Relaxed surfaces of OBa2C6 (P-3m1)

Miller indices refer to the conventional cell with roughly a = 4.3 Å, c = 7.8 Å. A slab's termination, or an adsorbate's site, needn't be the most stable one. Unless it was free, the lattice is the bulk crystal's, which may come from another functional.

A (0001) slab (8 Ba, 24 C and 4 O atoms), relaxed in r2SCAN with the first 18 atoms held:
36
Lattice="4.2933 0 0 0 7.4362 0 0 0 31.9902" pbc="T T F"
C 1.431 0 13.388
C 2.862 0 13.388
C 0.715 1.239 13.388
C 3.578 1.239 13.388
C 1.431 2.479 13.388
C 2.862 2.479 13.388
C 0.716 3.718 13.388
C 3.578 3.718 13.388
C 1.431 4.957 13.388
C 2.862 4.957 13.388
C 0.715 6.197 13.388
C 3.578 6.197 13.388
Ba 2.147 1.239 15.995
Ba 0 4.957 15.995
O 0 0 17.435
O 2.147 3.718 17.435
Ba 0 2.479 18.875
Ba 2.147 6.197 18.875
Ba 0 5.86 7.634
O 2.147 5.011 8.526
O 0 7.369 9.715
Ba 0 2.166 10.591
Ba 2.147 6.233 10.669
C 0.716 1.192 21.476
C 3.577 1.192 21.476
C 1.429 2.438 21.485
C 2.864 2.438 21.485
C 0.715 3.677 21.525
C 3.579 3.677 21.525
C 1.43 4.911 21.514
C 2.863 4.911 21.514
C 0.715 6.144 21.526
C 3.578 6.144 21.526
C 1.429 7.383 21.489
C 2.864 7.383 21.489
Ba 2.147 1.193 24.026

A (10-13) slab (20 Ba, 60 C and 10 O atoms), relaxed in r2SCAN with the first 34 atoms held:
90
Lattice="8.5866 0 0 2.1466 13.7822 0 0 0 26.7193" pbc="T T F"
Ba 4.293 1.903 11.466
Ba 8.587 1.903 11.466
C 2.862 11.144 11.54
C 5.724 11.144 11.54
C 7.155 11.144 11.54
C 10.018 11.144 11.54
C 3.578 10.141 12.268
C 5.009 10.141 12.268
C 7.871 10.141 12.268
C 9.302 10.141 12.268
C 1.431 9.138 12.996
C 2.862 9.138 12.996
C 5.724 9.138 12.996
C 7.155 9.138 12.996
Ba 2.147 4.597 13.069
Ba 6.44 4.597 13.069
O 2.147 1.746 13.36
O 6.44 1.746 13.36
C 3.578 8.135 13.724
C 5.009 8.135 13.724
C 7.871 8.135 13.724
C 9.302 8.135 13.724
Ba 4.293 12.676 13.65
Ba 8.587 12.676 13.65
C 1.431 7.132 14.452
C 2.862 7.132 14.452
C 5.724 7.132 14.452
C 7.156 7.132 14.452
C 3.578 6.129 15.179
C 5.009 6.129 15.179
C 7.871 6.129 15.179
C 9.302 6.129 15.179
Ba 4.293 1.588 15.253
Ba 8.587 1.588 15.253
Ba 6.441 3.313 7.578
Ba 2.145 5.208 8.006
C 1.445 2.624 8.337
C 2.848 2.625 8.337
C 0.711 1.413 8.677
C 3.583 1.415 8.678
C 5.01 1.4 8.658
C 7.871 1.399 8.658
Ba 6.444 9.797 8.975
Ba 2.141 9.664 9.112
C 1.433 0.299 9.24
C 2.861 0.3 9.241
C 5.703 0.313 9.238
C 7.178 0.312 9.236
O 2.144 7.26 9.617
O 6.444 7.652 9.878
C 2.862 13.05 9.935
C 5.724 13.054 9.94
C 7.157 13.059 9.943
C 10.016 13.054 9.938
C 3.575 12.075 10.708
C 5.011 12.078 10.712
C 7.871 12.077 10.717
C 9.302 12.074 10.713
Ba 4.337 6.998 10.981
Ba 8.543 6.993 10.985
O 4.309 4.461 11.76
O 8.571 4.458 11.758
O 2.162 12.815 14.961
O 6.424 12.812 14.959
Ba 2.19 10.281 15.735
Ba 6.396 10.275 15.739
C 1.431 5.199 16.006
C 2.863 5.196 16.002
C 5.722 5.195 16.007
C 7.158 5.199 16.011
C 0.717 4.22 16.782
C 3.576 4.215 16.776
C 5.009 4.219 16.779
C 7.871 4.224 16.785
O 4.29 9.621 16.841
O 8.589 10.014 17.102
C 1.409 3.179 17.483
C 2.884 3.178 17.481
C 5.726 3.191 17.478
C 7.154 3.192 17.48
Ba 8.592 7.609 17.607
Ba 4.289 7.476 17.745
C 5.003 2.076 18.041
C 7.876 2.078 18.042
C 0.716 2.092 18.061
C 3.577 2.091 18.061
C 5.739 0.867 18.383
C 7.141 0.867 18.383
Ba 8.588 12.065 18.713
Ba 2.145 0.178 19.141

A (12-33) slab (18 Ba, 54 C and 9 O atoms), relaxed in r2SCAN with the first 29 atoms held:
81
Lattice="9.1631 0 0 1.0058 11.3144 0 0 0 27.0173" pbc="T T F"
C 6.928 0.742 11.639
C 7.264 4.513 11.639
Ba 4.29 2.062 12.013
C 7.264 2.069 12.055
C 7.934 9.612 12.054
O 3.017 4.619 12.262
Ba 1.745 7.176 12.512
C 7.934 7.169 12.47
C 8.27 10.94 12.47
C 7.934 4.725 12.886
C 8.269 8.496 12.885
C 7.934 2.281 13.301
Ba 5.295 6.046 13.259
C 8.27 6.053 13.301
O 4.023 8.602 13.509
C 8.27 3.609 13.716
C 8.94 11.152 13.716
Ba 2.751 11.159 13.758
C 8.269 1.165 14.132
C 8.94 8.708 14.132
C 8.94 6.265 14.547
Ba 6.301 10.029 14.505
C 9.275 10.036 14.547
O 4.023 1.271 14.755
Ba 2.751 3.828 15.005
C 8.94 3.821 14.963
C 9.275 7.593 14.963
C 8.94 1.377 15.378
C 9.275 5.149 15.378
Ba 2.689 2.191 7.337
Ba 8.065 4.262 7.405
Ba 3.812 6.527 8.363
C 5.707 8.939 8.434
C 4.221 0.134 8.469
O 0.886 3.372 8.514
C 6.385 6.51 8.539
C 4.668 1.396 8.797
Ba 9.177 8.429 8.764
C 6.006 10.264 8.854
C 5.964 4.109 9.085
C 6.355 7.843 9.107
C 6.433 5.406 9.484
C 5.827 1.641 9.61
C 6.269 2.998 9.932
O 2.061 8.004 9.986
C 6.888 10.507 9.996
C 6.275 0.527 10.385
C 6.894 8.072 10.426
Ba 3.665 9.984 10.352
C 7.009 5.624 10.784
C 7.204 9.4 10.842
Ba 0.986 3.209 10.981
C 6.961 3.184 11.194
C 7.329 6.946 11.2
O 2.118 0.914 11.608
O 4.922 4.976 15.41
C 9.243 2.707 15.824
C 9.881 10.259 15.817
Ba 6.055 2.682 16.036
C 0.032 0.267 16.233
C 0.842 7.804 16.175
C 0.766 5.363 16.632
C 1.153 9.133 16.591
Ba 4.381 7.221 16.665
C 1.158 6.698 17.021
O 5.985 9.201 17.031
C 0.772 2.893 17.086
C 1.214 4.249 17.407
C 0.608 0.485 17.533
C 1.076 1.782 17.932
C 1.692 9.362 17.91
C 2.373 4.495 18.22
C 2.04 6.941 18.163
Ba 8.032 8.776 18.254
O 6.155 2.518 18.503
C 2.819 5.756 18.548
C 1.662 10.695 18.478
C 2.339 8.266 18.583
Ba 4.234 10.678 18.654
Ba 8.138 1.628 19.613
Ba 4.351 3.699 19.68

A (0001) slab (8 Ba, 24 C and 4 O atoms), relaxed in r2SCAN with the first 6 atoms held:
36
Lattice="4.2933 0 0 0 7.4362 0 0 0 31.9902" pbc="T T F"
Ba 2.147 1.239 14.555
Ba 0 4.957 14.555
O 0 0 15.995
O 2.147 3.718 15.995
Ba 0 2.479 17.435
Ba 2.147 6.197 17.435
O 0 0.059 8.651
Ba 2.147 6.364 9.096
Ba 0 2.297 9.196
C 1.431 0.016 11.94
C 2.862 0.016 11.94
C 0.715 1.256 11.948
C 3.578 1.256 11.948
C 1.432 2.497 11.933
C 2.862 2.497 11.933
C 0.716 3.736 11.923
C 3.577 3.736 11.923
C 1.431 4.975 11.917
C 2.863 4.975 11.917
C 0.716 6.214 11.94
C 3.578 6.214 11.94
C 1.432 2.462 20.042
C 2.862 2.462 20.042
C 0.715 1.222 20.058
C 3.578 1.222 20.058
C 0.715 3.702 20.05
C 3.578 3.702 20.05
C 1.431 4.94 20.051
C 2.862 4.94 20.051
C 0.716 6.179 20.073
C 3.577 6.179 20.073
C 1.431 7.418 20.067
C 2.862 7.418 20.067
Ba 2.147 1.421 22.795
Ba 0 4.791 22.894
O 2.147 3.659 23.339

A (0001) slab (4 Ba, 12 C and 2 O atoms), relaxed in r2SCAN with the first 8 atoms held:
18
Lattice="4.2933 0 0 -2.1466 3.7181 0 0 0 29.3827" pbc="T T F"
O 0 0 11.948
Ba 0 2.479 13.388
C 1.431 0 15.995
C 2.862 0 15.995
C -0.715 1.239 15.995
C 0.715 1.239 15.995
C -1.431 2.479 15.995
C 1.431 2.479 15.995
C 1.431 0 7.868
C 2.862 0 7.868
C -0.716 1.239 7.868
C 0.716 1.239 7.868
C -1.431 2.478 7.868
C 1.431 2.478 7.868
Ba 2.147 1.239 10.536
Ba 2.147 1.239 18.586
O 0 0 20.597
Ba 0 2.479 21.486

A (11-23) slab (14 Ba, 42 C and 7 O atoms), relaxed in r2SCAN with the first 25 atoms held:
63
Lattice="7.4362 0 0 3.7181 10.3442 0 0 0 27.4462" pbc="T T F"
C 2.479 1.386 11.763
C 4.957 1.386 11.763
C 7.436 1.385 11.763
O 7.436 6.335 12.043
C 1.239 0.94 12.323
C 3.718 0.94 12.323
C 6.197 0.94 12.323
Ba 8.676 3.872 12.827
Ba 9.915 7.462 12.94
C 1.239 0.049 13.443
C 3.718 0.049 13.443
C 6.197 0.049 13.443
O 3.718 4.999 13.723
C 3.718 9.948 14.003
C 6.197 9.948 14.003
C 8.675 9.948 14.003
Ba 4.957 2.535 14.506
Ba 6.197 6.125 14.62
C 3.718 9.057 15.123
C 6.197 9.057 15.123
C 8.675 9.057 15.123
O 7.436 3.662 15.403
C 4.957 8.611 15.683
C 7.436 8.612 15.683
C 9.915 8.611 15.683
Ba 8.513 6.528 7.761
Ba 3.609 0.858 8.042
C 4.946 4.256 8.497
C 7.42 4.313 8.634
C 2.454 4.361 8.652
C 6.191 3.695 8.972
C 3.711 3.76 9.014
O 8.178 9.137 9.036
C 8.668 3.768 9.093
Ba 10.527 9.664 9.778
C 1.234 2.666 10.046
C 6.192 2.66 10.015
C 3.712 2.752 10.094
C 7.431 2.23 10.596
C 2.479 2.257 10.622
C 4.957 2.254 10.61
Ba 5.04 5.414 10.996
O 4.161 7.835 11.077
Ba 6.65 8.624 11.146
Ba 0.786 1.373 16.3
O 3.275 2.162 16.37
Ba 2.396 4.583 16.451
C 4.957 7.74 16.824
C 9.915 7.743 16.836
C 7.442 7.767 16.85
C 3.724 7.245 17.352
C 6.202 7.331 17.4
C 8.68 7.337 17.431
Ba 4.346 0.333 17.669
O 6.694 0.86 18.41
C 3.725 6.237 18.432
C 6.205 6.229 18.353
C 8.681 6.302 18.474
C 4.982 5.636 18.794
C 7.453 5.684 18.812
C 2.49 5.741 18.949
Ba 3.828 9.139 19.405
Ba 6.36 3.469 19.685

A (01-12) slab (8 Ba, 24 C and 4 O atoms), relaxed in r2SCAN with the first 11 atoms held:
36
Lattice="4.2933 0 0 0 10.9922 0 0 0 25.9015" pbc="T T F"
C 0.715 8.85 11.612
C 3.578 8.85 11.612
C 1.431 9.688 12.525
C 2.862 9.688 12.525
O 0 5.031 13.438
Ba 2.147 6.93 13.376
C 0.716 10.527 13.438
C 3.578 10.527 13.438
Ba 2.147 3.132 13.499
C 1.431 0.373 14.35
C 2.862 0.373 14.35
Ba 2.147 3.992 6.309
C 0.703 5.551 7.872
C 3.59 5.551 7.872
Ba 2.147 9.422 8.02
O 0 10.532 8.61
C 1.421 6.404 8.781
C 2.873 6.404 8.781
C 0.719 7.222 9.731
C 3.574 7.222 9.731
Ba 0 4.414 10.576
Ba 0 0.748 10.67
C 1.427 8.033 10.68
C 2.866 8.033 10.68
O 2.147 2.732 11.047
C 0.714 1.168 15.307
C 3.58 1.168 15.307
O 2.147 7.718 15.85
Ba 0 9.295 16.002
C 1.434 1.988 16.243
C 2.86 1.988 16.243
Ba 0 5.74 16.275
C 0.711 2.914 17.071
C 3.582 2.914 17.071
C 1.483 3.936 17.706
C 2.81 3.936 17.706

A (10-11) slab (16 Ba, 48 C and 8 O atoms), relaxed in r2SCAN with the first 26 atoms held:
72
Lattice="8.5866 0 0 2.1466 8.9081 0 0 0 29.315" pbc="T T F"
Ba 4.293 5.013 12.93
Ba 8.587 5.013 12.93
C 0.716 2.126 12.968
C 3.578 2.126 12.968
C 5.009 2.126 12.968
C 7.871 2.126 12.968
Ba 2.147 8.148 13.006
Ba 6.44 8.148 13.006
C 1.431 1.609 14.094
C 2.862 1.609 14.094
C 5.724 1.609 14.094
C 7.155 1.609 14.094
O 2.147 5.804 14.658
O 6.44 5.804 14.658
C 0.715 1.092 15.221
C 3.578 1.092 15.221
C 5.009 1.092 15.221
C 7.871 1.092 15.221
C 1.431 0.574 16.347
C 2.862 0.574 16.347
C 5.724 0.574 16.347
C 7.156 0.574 16.347
Ba 2.147 3.461 16.309
Ba 6.44 3.461 16.309
Ba 4.293 6.596 16.385
Ba 8.587 6.596 16.385
Ba 6.273 5.787 7.17
Ba 6.549 1.4 7.652
Ba 1.889 1.419 7.901
O 8.482 0.132 8.161
C 7.876 3.898 8.332
C 9.268 3.944 8.351
C 4.949 4.036 8.441
C 3.617 4.369 8.564
Ba 1.727 6.691 9.225
C 5.704 3.524 9.542
C 7.151 3.544 9.532
C 1.401 3.675 9.575
C 2.855 3.726 9.609
C 3.567 3.071 10.678
C 4.999 3.06 10.691
C 7.863 3.059 10.674
C 9.291 3.095 10.689
O 9.099 6.91 11.581
C 1.427 2.59 11.821
C 2.855 2.573 11.82
C 5.725 2.584 11.826
C 7.15 2.572 11.818
O 4.335 7.304 12.298
O 4.252 4.305 17.017
C 0.715 0.117 17.489
C 3.585 0.128 17.495
C 5.013 0.111 17.494
C 7.877 0.128 17.497
O 8.074 4.699 17.734
C 3.588 8.548 18.624
C 5.02 8.538 18.637
C 7.882 8.514 18.626
C 9.31 8.55 18.641
C 5.731 7.883 19.706
C 7.186 7.934 19.74
C 2.883 8.085 19.773
C 10.022 8.064 19.783
Ba 6.86 4.917 20.09
C 4.969 7.24 20.751
C 3.637 7.572 20.874
C 7.905 7.664 20.964
C 9.297 7.71 20.983
O 6.544 2.569 21.154
Ba 4.55 1.281 21.414
Ba 8.478 1.301 21.663
Ba 2.314 5.822 22.145

A (01-11) slab (16 Ba, 48 C and 8 O atoms), relaxed in r2SCAN with the first 22 atoms held:
72
Lattice="8.5866 0 0 -2.1466 8.9081 0 0 0 29.315" pbc="T T F"
C -1.431 6.782 12.968
C 1.431 6.782 12.968
C 2.862 6.782 12.968
C 5.724 6.782 12.968
Ba 2.147 1.278 14.132
Ba 6.44 1.278 14.132
C -0.715 7.299 14.094
C 0.715 7.299 14.094
C 3.578 7.299 14.094
C 5.009 7.299 14.094
O 0 3.104 14.658
O 4.293 3.104 14.658
Ba 2.147 4.93 15.183
Ba 6.44 4.93 15.183
C -1.431 7.817 15.221
C 1.431 7.817 15.221
C 2.862 7.817 15.221
C 5.724 7.817 15.221
C -0.716 8.334 16.347
C 0.716 8.334 16.347
C 3.578 8.334 16.347
C 5.009 8.334 16.347
Ba 7.298 2.539 7.13
Ba 2.377 2.105 7.583
C 2.809 4.325 8.745
C 5.772 4.327 8.72
C 1.441 4.415 8.661
C 7.133 4.42 8.731
O 0.157 1.22 8.774
C 0.716 5.288 9.546
C 3.569 5.182 9.601
C 5.01 5.169 9.595
C -0.719 5.288 9.579
Ba 5.18 8.46 9.808
C 1.429 5.775 10.697
C 2.861 5.784 10.693
C 5.727 5.76 10.706
C 7.156 5.812 10.701
Ba 0.253 2.787 10.781
Ba 1.681 8.753 10.815
O 6.064 1.117 11.555
O 2.46 1.68 11.681
Ba 4.471 3.24 11.653
C -0.711 6.285 11.845
C 3.577 6.276 11.843
C 0.71 6.234 11.856
C 5.009 6.254 11.853
C -1.43 8.84 17.472
C 2.858 8.831 17.47
C 1.437 8.881 17.459
C 5.724 8.861 17.462
O 1.833 4.528 17.634
Ba -0.177 2.967 17.662
O 6.816 5.09 17.76
Ba 4.041 3.42 18.534
Ba 0.466 6.363 18.5
C 1.433 0.423 18.622
C 2.865 0.432 18.618
C 5.723 0.395 18.614
C 7.152 0.448 18.61
Ba 5.553 6.655 19.507
C 5.012 0.919 19.736
C 0.725 1.026 19.714
C 7.87 1.038 19.72
C 3.577 0.92 19.769
O 4.136 4.987 20.541
C 5.747 1.788 20.584
C 1.484 1.882 20.57
C 7.108 1.881 20.595
C 2.853 1.793 20.654
Ba 1.916 4.103 21.732
Ba 5.582 3.668 22.185

A (01-11) slab (24 Ba, 72 C and 12 O atoms), relaxed in r2SCAN with the first 22 atoms held:
108
Lattice="8.5866 0 0 -2.1466 8.9081 0 0 0 36.0725" pbc="T T F"
C -0.716 8.334 16.347
C 0.716 8.334 16.347
C 3.578 8.334 16.347
C 5.009 8.334 16.347
Ba 0 2.83 17.511
Ba 4.293 2.83 17.511
C -1.431 8.851 17.473
C 1.431 8.851 17.473
C 2.862 8.851 17.473
C 5.724 8.851 17.473
O 2.147 4.656 18.036
O 6.44 4.656 18.036
C 1.431 0.46 18.6
C 2.862 0.46 18.6
C 5.724 0.46 18.6
C 7.155 0.46 18.6
Ba 0 6.481 18.561
Ba 4.293 6.481 18.561
C 0.716 0.977 19.726
C 3.578 0.977 19.726
C 5.009 0.977 19.726
C 7.871 0.977 19.726
Ba 1.028 2.507 7.172
Ba 5.831 2.64 7.243
C 5.789 4.748 8.496
C 7.168 4.715 8.464
O 7.966 1.463 8.688
C 2.855 4.398 8.723
C 1.486 4.422 8.781
C 0.743 5.395 9.524
C 3.589 5.384 9.485
C -0.687 5.463 9.453
C 5.032 5.452 9.474
Ba 4.594 8.562 9.721
C 1.447 5.933 10.641
C -1.41 5.995 10.586
C 2.875 5.979 10.601
C 5.745 5.979 10.603
Ba 3.117 0.036 10.722
Ba -0.155 2.944 10.673
Ba 4.081 3.39 11.4
O 5.499 1.231 11.459
O 2.004 1.918 11.823
C -0.702 6.416 11.766
C 0.721 6.359 11.801
C 3.593 6.419 11.768
C 5.021 6.417 11.772
C -1.425 6.928 12.892
C 1.443 6.887 12.917
C 2.868 6.89 12.909
C 5.739 6.926 12.898
Ba 6.094 1.297 13.969
C 3.587 7.346 14.062
C -0.709 7.383 14.05
C 0.718 7.391 14.051
C 5.015 7.371 14.054
Ba 1.905 1.502 14.273
O 4.27 3.199 14.844
O 0.029 3.343 15.034
Ba 6.481 4.945 15.179
Ba 2.15 4.995 15.222
C 2.866 7.843 15.202
C -1.428 7.854 15.198
C 1.431 7.88 15.19
C 5.725 7.876 15.189
C 2.861 1.435 20.884
C 7.155 1.431 20.883
C 1.428 1.458 20.875
C 5.72 1.468 20.87
Ba 6.436 4.316 20.851
Ba 2.106 4.366 20.893
O -0.029 5.968 21.039
O 4.317 6.113 21.228
Ba 6.682 7.81 21.8
C 0.709 1.928 22.022
C 3.572 1.94 22.019
C 7.869 1.92 22.022
C 5 1.966 22.01
Ba 2.493 8.014 22.103
C 1.425 2.383 23.181
C 2.848 2.385 23.175
C 5.718 2.422 23.163
C 7.144 2.424 23.155
O 6.583 7.393 24.25
C 0.702 2.895 24.307
C 3.565 2.894 24.301
C 4.994 2.892 24.305
C 7.866 2.952 24.271
O 3.087 8.081 24.613
Ba 4.506 5.922 24.672
Ba 7.616 0.367 25.351
C 7.139 3.378 25.432
Ba 0.155 6.368 25.4
C 1.41 3.316 25.486
C 2.842 3.333 25.47
C 5.712 3.332 25.472
Ba 3.992 0.749 26.352
C -0.743 3.916 26.548
C 0.687 3.848 26.62
C 3.554 3.859 26.598
C 4.997 3.927 26.588
C 5.732 4.914 27.349
C 7.101 4.889 27.291
O 0.621 7.849 27.385
C 1.419 4.596 27.609
C 2.798 4.563 27.577
Ba 2.756 6.671 28.83
Ba -1.028 6.805 28.901

A (01-13) slab (20 Ba, 60 C and 10 O atoms), relaxed in r2SCAN with the first 36 atoms held:
90
Lattice="4.2933 0 0 0 27.5644 0 0 0 26.7927" pbc="T T F"
C 0.716 11.405 11.613
C 3.578 11.405 11.613
C 1.431 25.187 11.613
C 2.862 25.187 11.613
Ba 2.147 7.867 12.268
C 1.431 12.408 12.341
C 2.862 12.408 12.341
Ba 0 21.649 12.268
C 0.715 26.19 12.341
C 3.578 26.19 12.341
O 0 6.018 12.705
O 2.147 19.801 12.705
Ba 2.147 4.169 13.143
C 0.715 13.411 13.069
C 3.578 13.411 13.069
Ba 0 17.952 13.143
C 1.431 27.193 13.069
C 2.862 27.193 13.069
C 0.716 0.632 13.797
C 3.578 0.632 13.797
C 1.431 14.414 13.797
C 2.862 14.414 13.797
C 1.431 1.635 14.525
C 2.862 1.635 14.525
Ba 0 10.876 14.452
C 0.715 15.417 14.525
C 3.578 15.417 14.525
Ba 2.147 24.659 14.452
O 2.147 9.027 14.889
O 0 22.81 14.889
C 0.715 2.638 15.253
C 3.578 2.638 15.253
Ba 0 7.179 15.327
C 1.431 16.42 15.253
C 2.862 16.42 15.253
Ba 2.147 20.961 15.327
Ba 2.147 3.507 7.501
C 1.469 6.243 8.192
C 2.824 6.243 8.192
O 0 2.81 8.576
Ba 2.147 25.397 8.601
C 0.715 7.377 8.663
C 3.579 7.377 8.663
Ba 0 12.293 8.788
O 2.147 13.494 9.034
C 1.479 20.966 9.193
C 2.814 20.966 9.193
C 1.431 8.425 9.337
C 2.862 8.425 9.337
C 0.708 22.13 9.474
C 3.585 22.13 9.474
Ba 2.147 18.479 10.001
Ba 0 4.891 10.141
C 0.716 9.431 10.083
C 3.578 9.431 10.083
C 1.431 23.173 10.161
C 2.862 23.173 10.161
Ba 0 1.479 10.637
C 1.431 10.417 10.846
C 2.862 10.417 10.846
O 0 16.964 10.84
Ba 2.147 15.042 10.901
C 0.715 24.193 10.876
C 3.578 24.193 10.876
O 2.147 3.14 10.969
C 1.433 3.583 16.054
C 2.861 3.583 16.054
C 0.714 17.389 16.052
C 3.579 17.389 16.052
Ba 2.147 13.739 16.508
O 2.147 25.801 16.61
Ba 0 27.214 16.635
C 0.714 4.574 16.795
C 3.579 4.574 16.795
O 0 12.069 16.763
C 1.426 18.399 16.8
C 2.867 18.399 16.8
C 1.431 5.598 17.503
C 2.862 5.598 17.503
Ba 2.147 10.3 17.48
C 0.725 19.454 17.472
C 3.568 19.454 17.472
Ba 0 22.984 17.732
C 1.447 20.626 17.911
C 2.846 20.626 17.911
C 0.71 6.681 18.121
C 3.584 6.681 18.121
C 1.474 7.867 18.311
C 2.82 7.867 18.311
Ba 2.147 3.21 18.961

A (11-22) slab (24 Ba, 72 C and 12 O atoms), relaxed in r2SCAN with the first 38 atoms held:
108
Lattice="9.1631 0 0 0 14.8724 0 0 0 27.1786" pbc="T T F"
O 7.152 0 11.693
O 7.152 7.436 11.693
C 2.235 0 12.325
C 2.235 2.479 12.325
C 2.235 4.957 12.325
C 2.235 7.436 12.325
C 2.235 9.915 12.325
C 2.235 12.393 12.325
Ba 8.424 4.957 12.368
Ba 8.424 12.394 12.368
Ba 4.874 6.197 12.915
Ba 4.874 13.633 12.915
C 1.899 1.239 12.957
C 1.9 3.718 12.957
C 1.899 6.197 12.957
C 1.899 8.675 12.957
C 1.9 11.154 12.957
C 1.899 13.633 12.957
O 6.146 3.718 13.589
O 6.146 11.154 13.589
C 1.229 1.239 14.221
C 1.229 3.718 14.222
C 1.229 6.197 14.221
C 1.229 8.675 14.221
C 1.229 11.154 14.222
C 1.229 13.633 14.221
Ba 7.418 1.239 14.264
Ba 7.418 8.676 14.264
Ba 3.868 2.479 14.811
Ba 3.868 9.915 14.811
C 0.894 0 14.853
C 0.894 2.479 14.854
C 0.894 4.957 14.854
C 0.894 7.436 14.853
C 0.894 9.915 14.854
C 0.894 12.393 14.854
O 5.14 0 15.486
O 5.14 7.436 15.486
Ba 5.665 6.259 6.877
Ba 6.558 13.672 7.425
C 4.022 4.961 8.403
C 3.983 7.441 8.396
C 4.333 2.48 8.528
C 4.291 9.917 8.513
Ba 0.98 4.218 8.711
Ba 0.862 11.75 8.719
O 8.722 13.697 8.678
C 4.62 0.014 8.78
C 4.611 12.391 8.766
C 3.684 6.197 9.045
C 3.762 8.687 9.041
C 3.86 3.707 9.081
C 4.007 1.233 9.171
C 3.996 11.154 9.164
C 4.142 13.632 9.303
Ba 0.053 0.638 10.283
O 8.553 3.288 10.333
C 3.208 1.238 10.406
C 3.229 3.715 10.416
C 3.102 6.199 10.375
C 3.149 8.682 10.374
C 3.215 11.158 10.414
C 3.196 13.635 10.413
Ba 0.074 8.277 10.478
O 8.496 10.619 10.481
Ba 6.12 2.389 10.673
Ba 6.034 9.834 10.687
C 2.88 0.003 11.04
C 2.893 2.473 11.042
C 2.863 4.952 11.031
C 2.858 7.442 11.026
C 2.871 9.918 11.033
C 2.861 12.393 11.031
C 0.267 2.479 16.148
C 0.257 4.955 16.145
C 0.266 9.92 16.148
C 0.236 12.399 16.137
C 0.249 14.87 16.139
C 0.27 7.43 16.152
Ba 6.258 5.038 16.492
Ba 6.172 12.483 16.506
O 3.796 4.254 16.698
Ba 3.054 6.595 16.701
C 9.096 1.237 16.766
C 9.076 3.714 16.765
C 9.143 6.19 16.804
C 0.027 8.674 16.803
C 9.062 11.158 16.763
O 3.738 11.584 16.846
C 9.083 13.635 16.773
Ba 3.075 14.235 16.895
C 8.149 1.241 17.876
C 8.295 3.719 18.015
C 8.285 13.639 18.007
C 8.53 6.185 18.138
C 8.607 8.675 18.134
C 8.432 11.166 18.097
C 7.68 2.482 18.413
C 7.672 14.858 18.398
O 3.57 1.176 18.501
Ba 2.266 3.122 18.459
Ba 2.148 10.654 18.468
C 8 4.955 18.666
C 7.959 12.392 18.651
C 8.308 7.432 18.782
C 8.269 9.912 18.775
Ba 5.733 1.2 19.753
Ba 6.626 8.613 20.302
